Relaxed structures from a DFT study of Ti substituting for Ru at the metastable form of the coincidence interface of RuAl(110) with O-terminated α-quartz SiO2(0001)

They can include metastable forms and reference structures, such as a clean host or a free molecule. Learned potentials proposed many of the starting structures, and made any amorphous part.

A slab (Al66O72Ru65Si30Ti, net moment 7.8 μB), relaxed in r2SCAN with the first 38 atoms held:
234
Lattice="0 8.4365 0 -14.9137 0 0 0 0 36.83" pbc="T T F"
Si -7.109 1.477 15.143
Si -12.149 1.539 15.18
Si -4.589 5.694 15.153
Si -9.642 5.775 15.157
Si -14.53 5.957 15.245
Si -2.191 1.655 15.305
O -5.841 2.028 15.995
O -3.254 6.054 16.011
O -13.243 0.809 16.136
O -10.845 1.827 16.102
O -10.687 4.999 16.139
O -5.65 5.104 16.231
O -13.221 6.101 16.18
O -8.434 6.204 16.172
O -8.008 0.705 16.287
O -0.905 1.721 16.315
O -3.345 1.263 16.419
O -0.666 5.483 16.441
Al -2.251 5.518 17.443
Al -5.066 1.272 17.483
Al -14.29 1.354 17.501
Ru -9.938 3.483 17.603
Ru -6.444 3.463 17.618
Al -10.987 1.09 17.748
Al -8.128 5.328 17.744
Al -11.145 5.762 17.732
Ru -9.379 7.643 17.661
Ru -12.75 7.711 17.687
Ru -3.587 7.673 17.713
Al -8.199 1.656 17.82
Ru -0.695 3.489 17.815
Al -14.022 5.457 17.786
Ru -6.732 7.784 17.778
Al -2.129 1.328 17.915
Ru -3.637 3.45 17.902
Al -5.231 5.747 17.865
Ru -0.716 7.587 17.907
Ru -12.616 3.34 17.99
O -3.821 2.891 6.539
O -10.697 7.763 6.498
O -8.73 2.829 6.588
O -1.263 7.032 6.572
O -6.33 7.068 6.592
O -13.501 3.03 6.668
O -4.758 2.113 7.599
O -12.022 5.123 7.563
O -2.283 6.342 7.616
O -9.629 2.009 7.651
O -7.225 6.28 7.683
O -12.547 6.458 7.764
Si -13.149 3.913 7.931
Si -11.302 7.563 7.981
Si -8.737 3.276 8.14
Si -3.821 3.349 8.089
Si -6.302 7.538 8.138
Si -1.307 7.548 8.104
O -1.893 0.548 8.483
O -12.093 0.377 8.633
O -4.467 4.713 8.588
O -6.962 0.452 8.655
O -9.455 4.584 8.673
O -14.401 4.665 8.665
O -12.457 2.996 9.101
O -7.485 2.982 9.124
O -2.606 3.001 9.09
O -10.189 7.08 9.073
O -5.051 7.221 9.111
O -0.147 7.215 9.167
Si -12.057 1.57 9.707
Si -2.03 1.614 9.683
Si -4.547 5.823 9.748
Si -6.997 1.593 9.787
Si -14.495 5.814 9.769
Si -9.589 5.757 9.759
O -10.559 1.694 10.328
O -0.613 1.909 10.382
O -8.134 6.031 10.435
O -5.543 1.826 10.461
O -13.072 6.062 10.487
O -3.117 6.084 10.458
O -3.046 1.03 10.81
O -8.038 1.141 10.943
O -13.061 1.203 10.948
O -5.605 5.308 10.86
O -0.61 5.371 10.948
O -10.581 5.279 10.955
Si -9.539 1.323 11.507
Si -4.47 1.254 11.524
Si -7.06 5.506 11.522
Si -14.528 1.446 11.557
Si -12.03 5.562 11.597
Si -2.06 5.598 11.58
O -4.973 8.287 12.148
O -7.489 4.095 12.196
O -2.527 4.18 12.2
O -9.948 8.375 12.236
O -0.193 0.1 12.255
O -12.524 4.219 12.346
O -9.568 2.527 12.596
O -4.3 2.311 12.748
O -14.515 2.57 12.732
O -6.953 6.622 12.693
O -11.962 6.725 12.718
O -2 6.704 12.778
Si -8.537 3.542 13.297
Si -3.447 3.535 13.342
Si -5.948 7.715 13.303
Si -10.984 7.83 13.34
Si -13.545 3.64 13.443
Si -1.098 7.883 13.409
O -6.798 0.495 13.923
O -11.863 0.619 13.9
O -4.43 4.652 13.942
O -9.295 4.821 13.919
O -14.431 4.823 14.111
O -2.048 0.527 14.164
O -7.825 2.78 14.526
O -5.09 7.087 14.512
O -2.516 3.05 14.593
O -10.2 7.173 14.587
O -0.129 7.316 14.581
O -12.749 2.947 14.667
Ru -6.611 1.345 19.707
Ru -12.629 1.454 19.655
Ru -3.617 5.543 19.721
Ru -9.619 5.591 19.741
Ru -0.726 5.642 19.75
Ru -0.626 1.334 19.805
Ru -9.633 1.359 19.781
Ru -3.715 1.392 19.792
Al -8.132 3.476 19.765
Ru -12.594 5.539 19.767
Ru -6.674 5.601 19.783
Al -11.116 7.684 19.753
Al -5.127 7.684 19.809
Al -14.216 3.523 19.935
Al -10.998 3.501 19.913
Al -5.22 3.501 19.855
Al -2.125 3.451 19.898
Al -14.034 7.692 19.86
Al -8.156 7.698 19.858
Al -2.237 7.738 19.889
Al -14.081 1.365 21.926
Al -11.137 1.377 21.884
Al -8.109 1.352 21.875
Al -5.176 1.372 21.919
Al -2.176 1.357 21.904
Ru -12.612 3.482 21.928
Ru -9.59 3.464 21.938
Ru -6.663 3.483 21.917
Ru -3.665 3.469 21.932
Al -14.117 5.591 21.901
Al -11.095 5.577 21.895
Al -8.157 5.6 21.9
Al -5.131 5.578 21.876
Al -2.183 5.592 21.924
Ru -12.588 7.69 21.898
Ru -9.645 7.703 21.905
Ru -6.634 7.686 21.918
Ru -3.679 7.695 21.934
Ru -0.672 7.695 21.934
Ru -0.697 3.474 21.982
Ru -12.602 1.364 24.015
Ru -9.624 1.369 24.005
Ru -6.651 1.362 24.025
Ru -3.659 1.366 24.03
Ru -0.69 1.367 24.029
Al -11.126 3.477 24.018
Al -8.122 3.476 24.045
Al -5.146 3.469 24.022
Ru -12.611 5.584 23.999
Ru -9.621 5.58 24.022
Ru -6.637 5.583 24.006
Ru -3.671 5.586 24.03
Ru -0.688 5.583 24.03
Al -14.091 7.694 24.035
Al -11.122 7.691 24.032
Al -8.149 7.69 24.015
Al -5.149 7.697 24.04
Al -2.174 7.69 24.047
Al -14.093 3.473 24.06
Al -2.191 3.477 24.077
Al -14.108 1.366 26.11
Al -11.123 1.361 26.106
Al -8.132 1.357 26.107
Al -5.144 1.36 26.135
Ru -9.622 3.479 26.146
Al -14.098 5.585 26.099
Al -11.14 5.588 26.09
Al -8.096 5.586 26.115
Al -5.164 5.586 26.131
Ru -9.639 7.686 26.142
Ru -6.642 7.69 26.116
Ru -0.679 7.693 26.149
Al -2.178 1.368 26.162
Ru -12.592 3.472 26.157
Ru -6.63 3.468 26.156
Ru -3.683 3.474 26.168
Ru -0.686 3.476 26.166
Al -2.193 5.582 26.164
Ru -12.613 7.697 26.157
Ru -3.666 7.697 26.154
Al -8.136 7.706 28.144
Al -14.089 3.474 28.196
Al -11.045 3.472 28.249
Ti -8.103 3.485 28.165
Al -2.167 3.489 28.197
Ru -9.666 5.619 28.224
Al -14.081 7.699 28.216
Al -5.151 7.663 28.22
Al -2.189 7.684 28.187
Ru -9.651 1.343 28.26
Ru -0.649 1.346 28.334
Ru -12.603 1.387 28.295
Ru -6.645 1.376 28.27
Al -5.174 3.485 28.298
Ru -12.595 5.566 28.278
Ru -6.632 5.602 28.344
Ru -3.704 5.567 28.312
Ru -0.632 5.605 28.306
Al -11.209 7.704 28.281
Ru -3.682 1.384 28.357
Al -2.171 5.572 30.138
Al -5.203 0.998 30.25
Al -2.15 1.382 30.179
Ru -6.838 7.592 30.249
Ru -11.087 1.312 30.309
Al -8.152 1.284 30.275
Al -14.077 1.723 30.298
Ru -12.384 3.492 30.333
Al -14.077 5.249 30.273
Al -8.292 5.519 30.298
Ru -11.077 5.661 30.283
Ru -9.615 7.682 30.287

A slab (Al66O72Ru65Si30Ti, net moment 4.8 μB), relaxed in r2SCAN with the first 38 atoms held:
234
Lattice="0 8.4365 0 -14.9137 0 0 0 0 36.83" pbc="T T F"
Si -7.109 1.477 15.143
Si -12.149 1.539 15.18
Si -4.589 5.694 15.153
Si -9.642 5.775 15.157
Si -14.53 5.957 15.245
Si -2.191 1.655 15.305
O -5.841 2.028 15.995
O -3.254 6.054 16.011
O -13.243 0.809 16.136
O -10.845 1.827 16.102
O -10.687 4.999 16.139
O -5.65 5.104 16.231
O -13.221 6.101 16.18
O -8.434 6.204 16.172
O -8.008 0.705 16.287
O -0.905 1.721 16.315
O -3.345 1.263 16.419
O -0.666 5.483 16.441
Al -2.251 5.518 17.443
Al -5.066 1.272 17.483
Al -14.29 1.354 17.501
Ru -9.938 3.483 17.603
Ru -6.444 3.463 17.618
Al -10.987 1.09 17.748
Al -8.128 5.328 17.744
Al -11.145 5.762 17.732
Ru -9.379 7.643 17.661
Ru -12.75 7.711 17.687
Ru -3.587 7.673 17.713
Al -8.199 1.656 17.82
Ru -0.695 3.489 17.815
Al -14.022 5.457 17.786
Ru -6.732 7.784 17.778
Al -2.129 1.328 17.915
Ru -3.637 3.45 17.902
Al -5.231 5.747 17.865
Ru -0.716 7.587 17.907
Ru -12.616 3.34 17.99
O -3.82 2.892 6.539
O -10.696 7.764 6.498
O -8.73 2.829 6.587
O -1.264 7.032 6.572
O -6.33 7.068 6.592
O -13.499 3.031 6.667
O -4.758 2.113 7.599
O -12.021 5.123 7.564
O -2.283 6.343 7.617
O -9.628 2.009 7.652
O -7.225 6.28 7.682
O -12.546 6.458 7.764
Si -13.149 3.914 7.931
Si -11.301 7.564 7.981
Si -8.736 3.276 8.14
Si -3.821 3.35 8.089
Si -6.302 7.538 8.137
Si -1.307 7.548 8.105
O -1.894 0.548 8.483
O -12.093 0.377 8.633
O -4.467 4.714 8.588
O -6.962 0.452 8.654
O -9.453 4.585 8.672
O -14.401 4.665 8.665
O -12.458 2.996 9.101
O -7.484 2.982 9.123
O -2.607 3.001 9.091
O -10.188 7.081 9.073
O -5.051 7.221 9.111
O -0.147 7.215 9.167
Si -12.057 1.57 9.707
Si -2.03 1.615 9.683
Si -4.547 5.823 9.748
Si -6.997 1.594 9.787
Si -14.495 5.815 9.769
Si -9.588 5.758 9.759
O -10.559 1.694 10.328
O -0.613 1.909 10.381
O -8.134 6.031 10.435
O -5.542 1.826 10.461
O -13.072 6.062 10.488
O -3.117 6.085 10.458
O -3.045 1.03 10.81
O -8.037 1.142 10.942
O -13.061 1.203 10.948
O -5.605 5.307 10.86
O -0.61 5.371 10.947
O -10.582 5.279 10.954
Si -9.538 1.324 11.506
Si -4.47 1.254 11.524
Si -7.06 5.506 11.522
Si -14.528 1.446 11.556
Si -12.029 5.562 11.596
Si -2.06 5.599 11.579
O -4.972 8.287 12.148
O -7.488 4.095 12.196
O -2.527 4.18 12.199
O -9.947 8.375 12.236
O -0.193 0.1 12.255
O -12.523 4.219 12.346
O -9.568 2.527 12.596
O -4.301 2.311 12.748
O -14.515 2.571 12.732
O -6.952 6.622 12.693
O -11.961 6.725 12.717
O -2 6.704 12.778
Si -8.537 3.542 13.297
Si -3.448 3.535 13.341
Si -5.947 7.715 13.303
Si -10.983 7.83 13.34
Si -13.544 3.64 13.443
Si -1.098 7.883 13.409
O -6.798 0.495 13.923
O -11.862 0.62 13.9
O -4.43 4.652 13.942
O -9.295 4.822 13.919
O -14.431 4.824 14.111
O -2.048 0.527 14.165
O -7.825 2.78 14.526
O -5.09 7.087 14.512
O -2.516 3.05 14.592
O -10.2 7.173 14.587
O -0.129 7.316 14.581
O -12.749 2.947 14.666
Ru -6.614 1.346 19.707
Ru -12.629 1.454 19.654
Ru -3.618 5.54 19.72
Ru -9.619 5.59 19.742
Ru -0.625 1.334 19.804
Ru -9.633 1.36 19.78
Ru -3.715 1.392 19.79
Al -8.133 3.476 19.764
Ru -12.594 5.538 19.768
Ru -6.675 5.599 19.784
Ru -0.725 5.641 19.75
Al -11.116 7.682 19.753
Al -5.127 7.685 19.806
Al -2.124 3.45 19.9
Al -14.214 3.522 19.938
Al -10.999 3.501 19.916
Al -5.222 3.5 19.858
Al -14.033 7.691 19.858
Al -8.157 7.697 19.859
Al -2.238 7.737 19.886
Al -8.112 1.347 21.876
Al -14.078 1.366 21.924
Al -11.137 1.379 21.883
Al -5.175 1.374 21.913
Al -2.176 1.356 21.9
Ru -12.608 3.483 21.934
Ru -9.584 3.466 21.941
Ru -6.671 3.483 21.918
Ru -3.667 3.469 21.934
Al -14.112 5.59 21.904
Al -11.095 5.576 21.902
Al -8.16 5.606 21.905
Al -5.135 5.575 21.877
Al -2.182 5.591 21.922
Ru -12.589 7.691 21.896
Ru -9.648 7.702 21.905
Ru -6.632 7.687 21.915
Ru -3.68 7.693 21.929
Ru -0.67 7.693 21.928
Ru -0.695 3.473 21.984
Ru -12.601 1.364 24.011
Ru -9.63 1.375 24.002
Ru -6.647 1.373 24.017
Ru -3.658 1.363 24.023
Ru -0.689 1.368 24.025
Al -11.114 3.48 24.036
Al -5.151 3.469 24.032
Ru -12.609 5.579 24.011
Ru -9.623 5.576 24.038
Ru -6.641 5.571 24.01
Ru -3.67 5.587 24.024
Ru -0.686 5.579 24.028
Al -14.094 7.692 24.029
Al -11.13 7.687 24.022
Al -8.144 7.693 24.002
Al -5.153 7.695 24.027
Al -2.166 7.688 24.033
Al -14.086 3.471 24.064
Al -8.131 3.475 24.07
Al -2.194 3.476 24.078
Al -14.11 1.363 26.104
Al -11.12 1.372 26.095
Al -8.126 1.356 26.079
Al -5.152 1.367 26.116
Al -14.098 5.58 26.103
Al -11.133 5.581 26.113
Al -8.109 5.593 26.124
Al -5.166 5.578 26.113
Ru -12.62 7.695 26.149
Ru -9.654 7.697 26.121
Ru -6.632 7.689 26.106
Ru -3.656 7.697 26.129
Ru -0.682 7.685 26.144
Al -2.179 1.37 26.152
Ru -12.577 3.468 26.169
Ru -9.582 3.481 26.228
Ru -6.67 3.471 26.202
Ru -3.693 3.47 26.165
Ru -0.682 3.474 26.164
Al -2.195 5.575 26.16
Al -8.159 7.712 28.076
Ru -9.65 1.357 28.22
Ru -6.653 1.355 28.231
Al -14.086 3.457 28.198
Al -2.165 3.487 28.186
Al -14.088 7.705 28.22
Al -11.185 7.711 28.229
Al -5.108 7.674 28.181
Al -2.202 7.676 28.177
Ru -0.663 1.335 28.325
Ru -12.594 1.384 28.269
Ru -3.698 1.396 28.347
Al -11.035 3.48 28.292
Al -5.222 3.479 28.295
Ru -12.62 5.602 28.305
Ru -9.661 5.608 28.255
Ru -6.621 5.635 28.313
Ru -3.719 5.552 28.294
Ru -0.645 5.598 28.308
Ru -8.078 3.501 28.432
Al -2.202 5.573 30.126
Al -5.218 0.979 30.229
Al -2.167 1.362 30.167
Al -8.181 1.527 30.229
Ti -11.167 5.699 30.203
Ru -6.891 7.606 30.164
Ru -9.498 7.714 30.248
Ru -11.085 1.208 30.269
Al -14.088 1.642 30.277
Ru -12.442 3.42 30.344
Al -14.134 5.169 30.28
Al -8.196 5.346 30.262
